Relaxed structures: P41212 Ti5Si4(100) on F-43m BAs(111)A

1 cell of Ti5Si4(100) on 8 of BAs(111)A, with [010] along [10-1]; the film is strained by +1.2% and −3.6% in the plane and +0.6% along its normal. The learned potential PET-MAD placed the film on the substrate, for up to three pairs of terminations. DFT then relaxed up to 6 Å on each side of the interface, with the rest of the substrate held and the rest of the film rigid, and the same atoms of each slab alone.

The interface (64 As, 64 B, 32 Si and 40 Ti atoms), relaxed in r2SCAN+rVV10:
200
Lattice="6.7606 0 0 0 11.7097 0 0 0 48" pbc="T T F"
B 6.76 1.955 6.788
B 3.38 7.81 6.788
As 3.384 3.907 7.256
As 0.004 9.762 7.256
As 1.657 1.001 7.542
As 5.11 0.999 7.537
As 0.003 3.866 7.544
As 1.73 6.854 7.537
As 5.038 6.856 7.542
As 3.383 9.721 7.544
B 3.383 2.045 8.138
B 1.773 4.835 8.138
B 4.994 4.835 8.139
B 0.003 7.9 8.138
B 1.613 10.69 8.139
B 5.154 10.69 8.138
B 0.006 1.957 8.541
B 3.386 7.812 8.541
As 3.384 1.963 10.27
As 1.699 4.877 10.27
As 5.066 4.878 10.271
As 0.004 7.818 10.27
As 1.685 10.733 10.271
As 5.079 10.732 10.27
As 0.002 1.953 10.479
As 3.382 7.808 10.479
B 3.382 0.001 10.971
B 1.716 2.942 11.017
B 5.048 2.944 11.018
B 3.382 5.826 11.018
B 0.002 5.855 10.971
B 1.667 8.799 11.018
B 5.096 8.797 11.017
B 0.002 11.681 11.018
As 0 0 13.075
As 3.38 0 13.075
As 1.69 2.927 13.075
As 5.07 2.927 13.075
As 0 5.855 13.075
As 3.38 5.855 13.075
As 1.69 8.782 13.075
As 5.07 8.782 13.075
B 1.69 0.976 13.765
B 5.07 0.976 13.765
B 0 3.903 13.765
B 3.38 3.903 13.765
B 1.69 6.831 13.765
B 5.07 6.831 13.765
B 0 9.758 13.765
B 3.38 9.758 13.765
As 1.69 0.976 15.835
As 5.07 0.976 15.835
As 0 3.903 15.835
As 3.38 3.903 15.835
As 1.69 6.831 15.835
As 5.07 6.831 15.835
As 0 9.758 15.835
As 3.38 9.758 15.835
B 0 1.952 16.525
B 3.38 1.952 16.525
B 1.69 4.879 16.525
B 5.07 4.879 16.525
B 0 7.807 16.525
B 3.38 7.807 16.525
B 1.69 10.734 16.525
B 5.07 10.734 16.525
As 0 1.952 18.595
As 3.38 1.952 18.595
As 1.69 4.879 18.595
As 5.07 4.879 18.595
As 0 7.807 18.595
As 3.38 7.807 18.595
As 1.69 10.734 18.595
As 5.07 10.734 18.595
B 0 0 19.285
B 3.38 0 19.285
B 1.69 2.927 19.285
B 5.07 2.927 19.285
B 0 5.855 19.285
B 3.38 5.855 19.285
B 1.69 8.782 19.285
B 5.07 8.782 19.285
As 0 0 21.355
As 3.38 0 21.355
As 1.69 2.927 21.355
As 5.07 2.927 21.355
As 0 5.855 21.355
As 3.38 5.855 21.355
As 1.69 8.782 21.355
As 5.07 8.782 21.355
B 1.69 0.976 22.045
B 5.07 0.976 22.045
B 0 3.903 22.045
B 3.38 3.903 22.045
B 1.69 6.831 22.045
B 5.07 6.831 22.045
B 0 9.758 22.045
B 3.38 9.758 22.045
As 1.69 0.972 24.1
As 5.06 0.965 24.107
As 0.024 3.9 24.145
As 3.381 3.898 24.119
As 1.684 6.814 24.104
As 5.038 6.823 24.113
As 3.364 9.752 24.119
As 6.739 9.768 24.105
B 6.752 7.794 24.732
B 3.379 1.944 24.797
B 6.755 1.928 24.787
B 5.074 4.855 24.771
B 3.334 7.803 24.819
B 1.674 10.747 24.779
B 5.045 10.738 24.81
B 1.726 4.887 24.865
As 0.04 1.665 26.849
As 5.153 4.99 26.801
As 6.716 7.869 26.77
As 1.606 10.757 26.829
As 3.39 1.949 26.885
As 3.262 7.844 26.895
As 5.096 10.786 26.912
As 1.795 4.977 26.999
B 1.666 2.943 27.439
B 4.997 8.797 27.455
B 6.756 5.886 27.628
B 1.564 8.892 27.582
B 3.38 11.65 27.575
B 5.045 3.835 28.472
Ti 1.684 0.785 28.711
Ti 3.908 6.042 28.669
Si 0.233 3.062 28.829
Ti 4.995 1.492 28.853
Ti 0.301 7.476 29.265
Si 4.627 8.563 29.405
Ti 2.759 3.581 29.523
Si 1.466 9.812 29.597
Ti 3.859 10.855 29.914
Si 6.492 11.461 30.101
Ti 6.2 4.834 30.203
Si 2.002 5.941 30.352
Si 3.009 1.345 30.819
Si 5.097 6.967 30.956
Ti 0.498 2.005 31.099
Si 4.683 2.988 31.267
Ti 2.755 8.314 31.301
Ti 6.18 9.313 31.26
Si 1.489 4.18 31.9
Ti 5.127 0.631 32.131
Ti 1.736 11.224 32.192
Ti 3.814 5.322 32.331
Ti 0.423 6.455 32.278
Si 4.116 10.11 32.505
Ti 6.196 3.469 33.197
Si 0.819 8.843 33.194
Ti 2.738 2.381 33.266
Ti 4.991 7.91 33.402
Si 0.317 1.081 33.625
Si 2.472 7.157 33.607
Si 3.745 0.04 34.203
Si 5.858 5.711 34.264
Ti 1.622 4.964 34.44
Si 4.187 4.033 34.636
Ti 2.808 9.403 34.602
Ti 6.139 10.437 34.555
Si 0.742 2.781 35.293
Ti 1.786 0.522 35.62
Ti 5.122 1.657 35.615
Ti 3.777 6.378 35.571
Ti 0.444 7.511 35.577
Si 4.824 8.637 35.894
Si 1.379 9.863 36.53
Ti 2.742 3.568 36.575
Ti 6.201 4.601 36.623
Ti 3.947 10.816 36.702
Si 6.465 11.556 36.897
Si 1.809 5.923 37.005
Si 3.12 1.3 37.545
Si 5.249 6.971 37.574
Ti 0.578 2.039 37.762
Ti 2.825 8.25 37.919
Si 4.779 2.991 37.98
Ti 6.153 9.317 37.989
Si 1.367 4.238 38.642
Ti 1.72 11.198 38.804
Ti 5.205 0.637 38.906
Ti 3.78 5.367 38.865
Ti 0.415 6.49 39.084
Si 4.08 10.095 39.179
Ti 2.818 2.499 39.767
Ti 6.128 3.383 39.997
Si 0.871 8.894 39.974
Ti 5.018 7.956 40.152
Si 0.558 1.157 40.324
Si 2.602 7.118 40.404
Si 3.539 0.132 40.805
Ti 5.932 10.603 40.867
Si 5.73 5.651 41.038
Ti 1.57 4.871 41.1
Si 3.988 4.11 41.288
Ti 2.939 9.474 41.293

The strained slab of P41212 Ti5Si4(100) alone (32 Si and 40 Ti atoms), relaxed in r2SCAN+rVV10:
72
Lattice="6.7606 0 0 0 11.7097 0 0 0 25.92" pbc="T T F"
Si 0.408 2.88 6.521
Ti 1.696 0.743 6.894
Ti 4.031 5.945 7.012
Ti 4.971 1.716 7.186
Si 4.624 8.379 7.202
Ti 0.258 7.424 7.335
Si 1.414 9.906 7.715
Ti 2.577 3.481 7.788
Ti 3.852 10.748 7.984
Si 6.402 11.514 8.079
Ti 6.275 4.642 8.181
Si 1.956 5.911 8.347
Si 3.022 1.251 8.911
Si 5.13 6.911 8.995
Ti 0.496 2.016 9.107
Ti 2.746 8.253 9.247
Ti 6.092 9.27 9.2
Si 4.633 3.024 9.34
Si 1.432 4.184 9.982
Ti 5.123 0.606 10.187
Ti 1.693 11.172 10.209
Ti 0.409 6.454 10.306
Ti 3.778 5.319 10.358
Si 4.082 10.071 10.54
Si 0.762 8.83 11.194
Ti 2.705 2.377 11.306
Ti 6.152 3.442 11.254
Ti 4.97 7.891 11.443
Si 0.316 1.073 11.646
Si 2.442 7.155 11.62
Si 3.711 0.03 12.236
Si 5.824 5.701 12.297
Ti 1.588 4.954 12.473
Ti 2.774 9.393 12.635
Ti 6.106 10.428 12.588
Si 4.153 4.023 12.668
Si 0.708 2.772 13.326
Ti 5.089 1.647 13.648
Ti 3.743 6.368 13.604
Ti 0.41 7.502 13.61
Ti 1.753 0.512 13.653
Si 4.79 8.628 13.927
Ti 2.708 3.558 14.608
Si 1.345 9.853 14.563
Ti 6.167 4.592 14.656
Ti 3.913 10.806 14.735
Si 6.431 11.546 14.93
Si 1.776 5.913 15.038
Si 3.086 1.29 15.578
Si 5.215 6.962 15.607
Ti 0.544 2.029 15.795
Si 4.745 2.982 16.013
Ti 2.791 8.24 15.952
Ti 6.119 9.307 16.022
Si 1.334 4.228 16.675
Ti 1.686 11.188 16.837
Ti 5.171 0.627 16.939
Ti 3.746 5.358 16.898
Ti 0.381 6.48 17.117
Si 4.046 10.085 17.212
Ti 2.784 2.489 17.8
Ti 6.094 3.374 18.03
Si 0.837 8.884 18.007
Ti 4.984 7.947 18.185
Si 0.524 1.148 18.357
Si 2.568 7.108 18.438
Si 3.505 0.122 18.838
Ti 5.898 10.593 18.9
Ti 1.536 4.861 19.133
Si 5.696 5.641 19.071
Si 3.954 4.1 19.321
Ti 2.905 9.464 19.326

The interface (64 As, 64 B, 32 Si and 40 Ti atoms), relaxed in r2SCAN+rVV10:
200
Lattice="6.7606 0 0 0 11.7097 0 0 0 50.4" pbc="T T F"
As 1.729 0.989 7.465
As 5.045 1.001 7.466
As 3.383 3.866 7.466
As 5.11 6.844 7.465
As 1.665 6.856 7.466
As 0.003 9.721 7.466
B 3.382 1.95 8.455
B 0.002 7.805 8.455
B 0.006 1.071 8.637
B 2.452 5.317 8.637
B 4.311 5.318 8.639
B 3.386 6.926 8.637
B 0.931 11.172 8.639
B 5.833 11.172 8.637
As 0.001 1.909 10.526
As 3.379 1.951 10.499
As 1.728 4.901 10.526
As 5.034 4.903 10.526
As 3.381 7.764 10.526
As 6.76 7.806 10.499
As 1.654 10.758 10.526
As 5.109 10.756 10.526
B 3.38 0.003 11.183
B 1.695 2.923 11.184
B 5.065 2.924 11.184
B 0 5.858 11.183
B 1.685 8.778 11.184
B 5.075 8.778 11.184
B 0 0 11.338
B 3.381 5.855 11.338
As 0 0 13.299
As 3.38 0 13.299
As 1.69 2.927 13.299
As 5.07 2.927 13.299
As 0 5.855 13.299
As 3.38 5.855 13.299
As 1.69 8.782 13.299
As 5.07 8.782 13.299
B 1.69 0.976 13.989
B 5.07 0.976 13.989
B 0 3.903 13.989
B 3.38 3.903 13.989
B 1.69 6.831 13.989
B 5.07 6.831 13.989
B 0 9.758 13.989
B 3.38 9.758 13.989
As 1.69 0.976 16.059
As 5.07 0.976 16.059
As 0 3.903 16.059
As 3.38 3.903 16.059
As 1.69 6.831 16.059
As 5.07 6.831 16.059
As 0 9.758 16.059
As 3.38 9.758 16.059
B 0 1.952 16.749
B 3.38 1.952 16.749
B 1.69 4.879 16.749
B 5.07 4.879 16.749
B 0 7.807 16.749
B 3.38 7.807 16.749
B 1.69 10.734 16.749
B 5.07 10.734 16.749
As 0 1.952 18.819
As 3.38 1.952 18.819
As 1.69 4.879 18.819
As 5.07 4.879 18.819
As 0 7.807 18.819
As 3.38 7.807 18.819
As 1.69 10.734 18.819
As 5.07 10.734 18.819
B 0 0 19.509
B 3.38 0 19.509
B 1.69 2.927 19.509
B 5.07 2.927 19.509
B 0 5.855 19.509
B 3.38 5.855 19.509
B 1.69 8.782 19.509
B 5.07 8.782 19.509
As 0 0 21.579
As 3.38 0 21.579
As 1.69 2.927 21.579
As 5.07 2.927 21.579
As 0 5.855 21.579
As 3.38 5.855 21.579
As 1.69 8.782 21.579
As 5.07 8.782 21.579
B 1.69 0.976 22.269
B 5.07 0.976 22.269
B 0 3.903 22.269
B 3.38 3.903 22.269
B 1.69 6.831 22.269
B 5.07 6.831 22.269
B 0 9.758 22.269
B 3.38 9.758 22.269
As 1.69 0.991 24.339
As 0.002 3.887 24.321
As 3.388 3.883 24.334
As 1.678 6.83 24.327
As 5.057 6.861 24.314
As 3.385 9.766 24.344
As 5.088 0.958 24.363
As 0.013 9.764 24.356
B 5.084 4.907 24.936
B 3.397 1.923 25.029
B 1.687 4.862 24.974
B 3.352 7.811 25.019
B 6.751 7.802 25.014
B 1.712 10.77 25.026
B 0.003 1.961 25.077
B 5.08 10.715 25.075
As 1.717 4.844 27.035
As 5.107 4.911 26.958
As 3.431 1.878 27.119
As 3.327 7.794 27.086
As 6.738 7.787 27.081
As 1.743 10.798 27.096
As 0.036 1.968 27.205
As 5.106 10.653 27.184
B 1.637 8.857 27.662
B 5.091 3.022 27.836
B 3.348 5.841 27.772
B 0.034 11.696 27.816
B 1.793 2.895 27.928
B 0.09 5.881 27.899
B 5.019 8.668 27.856
B 3.466 11.627 28.002
Si 3.738 3.241 29.37
Ti 5.045 5.363 29.398
Ti 1.603 4.681 29.583
As 1.4 9.107 29.656
As 6.609 0.195 29.915
Si 4.82 8.082 29.858
Si 3.883 11.154 30.119
Ti 6.023 2.667 30.324
Ti 0.383 7.055 30.425
Si 3.063 6.518 30.474
Ti 2.441 1.611 30.621
Si 1.605 10.987 31.334
Si 6.343 4.94 31.419
Ti 3.809 4.279 31.619
Ti 2.805 8.75 31.579
Ti 5.969 9.725 31.574
Si 1.236 3.364 31.843
Si 4.75 2.058 32.368
Ti 1.737 5.755 32.588
Ti 5.041 6.84 32.59
Ti 3.649 11.567 32.639
Ti 0.407 1.014 32.777
Si 0.655 7.962 32.879
Si 4.112 9.19 33.607
Ti 2.751 2.845 33.691
Ti 6.024 3.905 33.751
Ti 1.538 10.12 33.8
Si 5.765 10.878 33.956
Si 3.646 5.245 34.076
Si 0.284 6.27 34.599
Si 2.402 0.59 34.691
Ti 4.926 1.344 34.882
Ti 2.677 7.59 34.973
Ti 6.121 8.629 35.004
Si 0.731 2.285 35.063
Si 4.046 3.537 35.721
Ti 1.666 4.662 36.043
Ti 5.091 5.797 36.048
Ti 3.748 10.517 36.005
Ti 0.321 11.65 35.999
Si 1.367 9.391 36.322
Ti 6.062 2.772 37.01
Si 4.687 8.142 36.98
Ti 2.733 1.732 37.059
Ti 0.488 7.21 37.175
Si 3.004 6.464 37.345
Si 5.119 0.418 37.424
Si 6.429 5.022 37.997
Si 1.767 11.077 37.986
Ti 3.891 4.28 38.209
Ti 6.13 9.769 38.32
Si 1.33 3.337 38.428
Ti 2.671 8.713 38.394
Si 4.697 2.093 39.098
Ti 5.03 6.833 39.256
Ti 0.348 0.963 39.387
Ti 1.759 5.685 39.392
Ti 3.686 11.551 39.454
Si 0.627 7.934 39.661
Ti 6.16 3.828 40.227
Si 4.15 9.128 40.334
Ti 2.689 2.974 40.437
Ti 1.553 10.146 40.506
Si 5.787 10.882 40.714
Si 3.892 5.167 40.787
Si 0.07 6.218 41.261
Ti 2.483 7.526 41.438
Si 2.37 0.71 41.521
Ti 4.911 1.426 41.604
Ti 6.241 8.62 41.839
Si 0.565 2.22 41.854
Ti 3.783 10.535 42.414
Ti 0.278 11.454 42.723
Si 1.618 9.327 43.034

The strained slab of P41212 Ti5Si4(100) alone (32 Si and 40 Ti atoms), relaxed in r2SCAN+rVV10:
72
Lattice="6.7606 0 0 0 11.7097 0 0 0 28" pbc="T T F"
Si 3.774 3.463 6.911
Ti 5.117 5.582 7.292
Ti 1.621 4.697 7.586
Ti 5.912 2.784 8.145
Si 4.871 8.069 8.181
Ti 0.512 7.285 8.388
Si 3.062 6.563 8.493
Ti 2.988 1.656 8.566
Si 5.347 0.391 8.743
Si 1.53 11.017 9.225
Si 6.409 5.046 9.287
Ti 3.885 4.284 9.492
Ti 2.737 8.838 9.548
Si 1.273 3.254 9.657
Ti 6.02 9.684 9.77
Si 4.824 2.086 10.361
Ti 1.74 5.679 10.561
Ti 5.084 6.818 10.633
Ti 3.681 11.556 10.632
Ti 0.402 0.978 10.746
Si 0.735 7.934 10.9
Ti 2.764 2.856 11.612
Si 4.102 9.183 11.581
Ti 6.065 3.925 11.689
Ti 1.55 10.128 11.812
Si 3.672 5.227 12.028
Si 5.76 10.875 12.021
Si 0.316 6.263 12.588
Si 2.422 0.611 12.672
Ti 4.946 1.36 12.866
Ti 2.686 7.584 12.945
Si 0.748 2.291 13.04
Ti 6.137 8.612 12.982
Si 4.064 3.542 13.698
Ti 1.684 4.667 14.02
Ti 5.108 5.802 14.025
Ti 3.766 10.522 13.982
Ti 0.338 11.655 13.976
Si 1.385 9.396 14.299
Ti 2.75 1.737 15.036
Ti 6.079 2.777 14.987
Si 4.705 8.147 14.957
Ti 0.505 7.215 15.152
Si 3.022 6.469 15.322
Si 5.137 0.424 15.401
Si 6.446 5.027 15.974
Si 1.784 11.082 15.963
Ti 3.908 4.285 16.186
Ti 6.147 9.774 16.297
Si 1.347 3.342 16.405
Ti 2.689 8.718 16.371
Si 4.714 2.098 17.075
Ti 5.047 6.838 17.233
Ti 0.365 0.968 17.364
Ti 1.776 5.69 17.369
Ti 3.704 11.556 17.432
Si 0.644 7.939 17.638
Ti 6.178 3.833 18.205
Si 4.168 9.133 18.311
Ti 2.706 2.979 18.414
Ti 1.57 10.151 18.483
Si 5.805 10.887 18.691
Si 3.91 5.173 18.764
Si 0.087 6.223 19.238
Ti 2.5 7.531 19.416
Si 2.387 0.716 19.498
Ti 4.929 1.431 19.581
Si 0.583 2.225 19.831
Ti 6.258 8.625 19.816
Ti 3.8 10.54 20.391
Ti 0.296 11.459 20.7
Si 1.635 9.332 21.011

The interface (64 As, 64 B, 32 Si and 40 Ti atoms), relaxed in r2SCAN+rVV10:
200
Lattice="6.7606 0 0 0 11.7097 0 0 0 48" pbc="T T F"
B 6.76 1.955 6.668
B 3.38 7.81 6.668
As 3.384 3.907 7.137
As 0.004 9.762 7.137
As 1.657 1.001 7.423
As 5.11 0.999 7.418
As 0.003 3.866 7.425
As 1.73 6.854 7.418
As 5.038 6.856 7.423
As 3.383 9.721 7.425
B 3.383 2.045 8.019
B 1.773 4.835 8.018
B 4.994 4.835 8.02
B 0.003 7.9 8.019
B 1.613 10.69 8.02
B 5.154 10.69 8.018
B 0.006 1.957 8.422
B 3.386 7.812 8.422
As 3.384 1.963 10.151
As 1.699 4.877 10.151
As 5.066 4.878 10.152
As 0.004 7.818 10.151
As 1.685 10.733 10.152
As 5.079 10.732 10.151
As 0.002 1.953 10.36
As 3.382 7.808 10.36
B 3.382 0.001 10.852
B 1.716 2.942 10.898
B 5.048 2.944 10.898
B 3.382 5.826 10.899
B 0.002 5.855 10.852
B 1.667 8.799 10.898
B 5.096 8.797 10.898
B 0.002 11.681 10.899
As 0 0 12.956
As 3.38 0 12.956
As 1.69 2.927 12.956
As 5.07 2.927 12.956
As 0 5.855 12.956
As 3.38 5.855 12.956
As 1.69 8.782 12.956
As 5.07 8.782 12.956
B 1.69 0.976 13.645
B 5.07 0.976 13.645
B 0 3.903 13.645
B 3.38 3.903 13.645
B 1.69 6.831 13.645
B 5.07 6.831 13.645
B 0 9.758 13.645
B 3.38 9.758 13.645
As 1.69 0.976 15.716
As 5.07 0.976 15.716
As 0 3.903 15.716
As 3.38 3.903 15.716
As 1.69 6.831 15.716
As 5.07 6.831 15.716
As 0 9.758 15.716
As 3.38 9.758 15.716
B 0 1.952 16.405
B 3.38 1.952 16.405
B 1.69 4.879 16.405
B 5.07 4.879 16.405
B 0 7.807 16.405
B 3.38 7.807 16.405
B 1.69 10.734 16.405
B 5.07 10.734 16.405
As 0 1.952 18.476
As 3.38 1.952 18.476
As 1.69 4.879 18.476
As 5.07 4.879 18.476
As 0 7.807 18.476
As 3.38 7.807 18.476
As 1.69 10.734 18.476
As 5.07 10.734 18.476
B 0 0 19.166
B 3.38 0 19.166
B 1.69 2.927 19.166
B 5.07 2.927 19.166
B 0 5.855 19.166
B 3.38 5.855 19.166
B 1.69 8.782 19.166
B 5.07 8.782 19.166
As 0 0 21.235
As 3.38 0 21.235
As 1.69 2.927 21.235
As 5.07 2.927 21.235
As 0 5.855 21.235
As 3.38 5.855 21.235
As 1.69 8.782 21.235
As 5.07 8.782 21.235
B 1.69 0.976 21.925
B 5.07 0.976 21.925
B 0 3.903 21.925
B 3.38 3.903 21.925
B 1.69 6.831 21.925
B 5.07 6.831 21.925
B 0 9.758 21.925
B 3.38 9.758 21.925
As 1.693 0.975 23.986
As 5.083 1 24.002
As 3.345 3.924 23.966
As 6.758 3.888 24.016
As 1.68 6.85 24.026
As 5.052 6.847 24.024
As 3.409 9.732 23.994
As 0.012 9.754 23.956
B 3.364 1.991 24.633
B 5.048 4.868 24.608
B 1.708 10.705 24.595
B 5.111 10.747 24.619
B 1.657 4.898 24.711
B 6.751 7.834 24.706
B 0.028 1.935 24.751
B 3.355 7.806 24.795
As 4.922 4.855 26.624
As 1.814 10.673 26.6
As 3.342 1.992 26.698
As 5.19 10.825 26.685
As 1.653 4.982 26.806
As 6.693 7.878 26.812
As 0.057 1.75 26.901
As 3.311 7.757 26.99
B 3.432 0.031 27.202
B 5.029 2.879 27.387
B 6.555 5.883 27.355
B 4.965 8.86 27.448
B 1.724 3.025 27.557
B 1.59 8.814 27.776
Ti 6.541 3.901 28.498
Ti 0.59 11.218 28.621
Ti 3.424 5.193 28.681
Si 5.088 10.089 29.077
Si 3.373 0.047 29.181
Si 6.006 6.285 29.292
Ti 4.339 2.354 29.699
Si 2.021 7.115 29.68
Si 6.746 1.648 29.837
Si 1.84 3.249 29.805
Ti 2.826 9.455 29.944
Ti 6.682 8.592 30.13
Si 5.267 4.481 30.674
Ti 2.05 0.96 31.012
Ti 4.134 6.724 31.022
Ti 5.46 11.536 31.135
Ti 0.853 5.541 31.209
Si 1.08 10.421 31.375
Ti 3.18 3.76 31.906
Si 4.489 9.119 31.881
Ti 6.423 2.693 32.199
Ti 1.955 8.176 32.178
Si 4.013 1.4 32.438
Si 6.175 7.437 32.379
Si 0.688 0.329 33.028
Si 2.828 5.981 33.051
Ti 5.35 5.234 33.218
Ti 3.071 10.723 33.311
Ti 6.493 9.684 33.373
Si 1.2 4.279 33.468
Si 4.441 3.063 34.075
Ti 5.486 0.803 34.402
Ti 2.061 1.938 34.398
Ti 0.716 6.659 34.353
Ti 4.143 7.792 34.359
Si 1.762 8.918 34.676
Si 5.082 10.168 35.335
Ti 6.457 3.827 35.364
Ti 3.128 4.868 35.414
Ti 0.883 11.099 35.529
Si 3.404 0.134 35.706
Si 5.52 6.174 35.768
Si 2.158 7.222 36.347
Si 0.032 1.586 36.367
Ti 4.274 2.328 36.547
Ti 6.524 8.529 36.674
Ti 3.073 9.587 36.739
Si 1.715 3.262 36.787
Si 5.143 4.505 37.456
Ti 5.444 11.469 37.611
Ti 2.067 0.896 37.687
Ti 0.785 5.604 37.797
Ti 4.098 6.75 37.794
Si 1.034 10.338 38.009
Si 4.583 9.155 38.638
Ti 6.487 2.708 38.715
Ti 3.141 3.703 38.767
Ti 1.964 8.165 38.861
Si 4.11 1.35 38.992
Si 6.206 7.407 39.075
Si 0.508 0.351 39.651
Ti 2.963 10.778 39.778
Si 2.807 5.948 39.869
Ti 5.369 5.201 39.992
Ti 6.614 9.648 40.192
Si 1.055 4.336 40.29
Ti 2.257 1.823 40.674
Si 4.646 2.839 40.771
Ti 4.208 7.867 40.779
Ti 5.18 0.389 40.999
Ti 0.734 6.871 41.095
Si 2.015 9.027 41.407

The strained slab of P41212 Ti5Si4(100) alone (32 Si and 40 Ti atoms), relaxed in r2SCAN+rVV10:
72
Lattice="6.7606 0 0 0 11.7097 0 0 0 25.92" pbc="T T F"
Ti 6.316 3.83 6.576
Si 5.365 10.637 6.642
Si 3.392 0.172 6.66
Ti 1.02 10.791 6.769
Ti 3.296 5.064 7.006
Si 5.715 6.24 7.033
Si 6.632 1.375 7.341
Si 1.944 7.425 7.534
Ti 4.254 2.342 7.732
Si 1.629 3.318 7.87
Ti 3.204 9.629 7.909
Ti 6.369 8.711 8.104
Si 5.181 4.525 8.671
Ti 2.064 0.935 8.765
Ti 4.071 6.801 8.939
Ti 0.788 5.651 9.012
Ti 5.515 11.503 9.153
Si 1.163 10.39 9.269
Ti 6.464 2.674 9.905
Ti 3.103 3.767 9.863
Si 4.486 9.14 9.94
Ti 1.938 8.196 10.124
Si 3.998 1.418 10.312
Si 6.153 7.45 10.324
Si 0.712 0.374 10.892
Si 2.803 5.999 10.971
Ti 5.33 5.258 11.158
Si 1.128 4.3 11.335
Ti 6.529 9.717 11.299
Ti 3.074 10.761 11.257
Si 4.444 3.082 11.992
Ti 5.489 0.823 12.319
Ti 2.064 1.958 12.315
Ti 0.718 6.679 12.27
Ti 4.146 7.812 12.277
Si 1.765 8.938 12.593
Ti 6.459 3.847 13.281
Ti 3.13 4.888 13.331
Si 5.085 10.188 13.252
Ti 0.885 11.119 13.446
Si 3.407 0.154 13.623
Si 5.523 6.193 13.685
Si 0.034 1.606 14.284
Si 2.161 7.241 14.264
Ti 4.276 2.348 14.465
Ti 6.527 8.549 14.591
Si 1.718 3.282 14.704
Ti 3.076 9.607 14.656
Si 5.145 4.524 15.373
Ti 5.446 11.489 15.528
Ti 2.069 0.916 15.604
Ti 0.788 5.624 15.714
Ti 4.1 6.77 15.711
Si 1.036 10.358 15.926
Ti 6.49 2.728 16.632
Si 4.586 9.175 16.555
Ti 3.144 3.723 16.684
Ti 1.967 8.185 16.778
Si 4.113 1.37 16.909
Si 6.209 7.427 16.992
Si 0.511 0.371 17.568
Ti 2.966 10.798 17.695
Si 2.81 5.968 17.786
Ti 5.371 5.221 17.909
Ti 6.616 9.668 18.109
Si 1.058 4.356 18.207
Ti 2.259 1.843 18.591
Si 4.649 2.859 18.688
Ti 4.211 7.887 18.696
Ti 5.183 0.409 18.916
Ti 0.736 6.891 19.012
Si 2.018 9.047 19.324
